Relaxed surfaces of SnSrTe2 (Pm)

Miller indices refer to the conventional cell with roughly a = 4.7 Å, b = 4.7 Å, c = 6.6 Å, beta = 90.6°. A slab's termination, or an adsorbate's site, needn't be the most stable one. Unless it was free, the lattice is the bulk crystal's, which may come from another functional.

A (001) slab (2 Sn, 2 Sr and 4 Te atoms), relaxed in r2SCAN with the first 4 atoms held:
8
Lattice="4.6187 0 0 0 4.7349 0 0 0 25.3636" pbc="T T F"
Te 0 4.656 10.891
Sr 2.309 2.301 11.008
Te 2.309 2.381 14.356
Sn 0 4.379 14.544
Te 2.309 2.408 7.738
Sn 0 4.309 7.883
Sr 2.309 2.12 17.539
Te 0 4.475 17.742

A (001) slab (2 Sn, 2 Sr and 4 Te atoms), relaxed in r2SCAN with the first 4 atoms held:
8
Lattice="4.6187 0 0 0 4.7349 0 0 0 25.7092" pbc="T T F"
Te 2.309 2.488 11.165
Sn 0 4.486 11.353
Te 0 4.656 14.356
Sr 2.309 2.301 14.472
Te 0 4.676 7.94
Sr 2.309 2.315 7.955
Sn 0 4.386 17.453
Te 2.309 2.501 17.711

A (110) slab (5 Sn, 5 Sr and 10 Te atoms), relaxed in r2SCAN with the first 4 atoms held:
20
Lattice="6.6145 0 0 -0.0764 6.6565 0 0 0 28.8798" pbc="T T F"
Sn 6.601 0.135 14.312
Te 0.108 3.136 14.464
Sr 3.424 3.253 14.474
Te 3.481 6.6 14.568
Te 0.086 3.05 7.804
Sr 3.413 3.192 7.938
Sn 6.52 0.139 8.134
Te 3.497 6.551 8.078
Sr 0.111 3.211 11.127
Te 0.135 6.56 11.147
Sn 3.334 0.091 11.182
Te 3.413 3.081 11.174
Te 0.178 6.562 17.747
Te 3.437 3.095 17.782
Sr 0.136 3.208 17.829
Sn 3.351 0.095 17.873
Sn 6.595 0.118 20.746
Te 3.549 6.56 20.933
Sr 3.456 3.204 21.022
Te 0.132 3.036 21.13

A (112) slab (7 Sn, 7 Sr and 14 Te atoms), relaxed in r2SCAN with the first 16 atoms held:
28
Lattice="6.6145 0 0 -0.2407 9.435 0 0 0 31.6952" pbc="T T F"
Te 3.168 4.647 12.244
Sr 6.485 4.723 12.333
Sn 6.436 0.269 12.365
Te 3.153 9.389 12.413
Te -0.057 2.304 14.577
Sr 3.26 2.38 14.665
Te -0.072 7.045 14.746
Sn 2.971 7.361 14.697
Te 3.092 9.396 16.909
Sr 0.035 0.036 16.998
Sn 6.36 5.018 17.03
Te 3.317 4.702 17.078
Te -0.133 7.052 19.242
Sr 3.183 7.128 19.33
Te 0.092 2.359 19.411
Sn 3.135 2.674 19.362
Te 3.283 4.572 7.84
Sn 6.194 4.665 8.17
Te -0.178 7.009 9.926
Te -0.024 2.32 10.024
Sn 3.02 2.677 10.024
Sr 3.152 7.007 10.005
Te 3.539 0.12 21.587
Sr -0.109 4.717 21.579
Te 3.19 4.76 21.627
Sn 6.443 0.468 21.716
Sr 3.216 2.351 23.725
Te 6.501 2.466 24.002
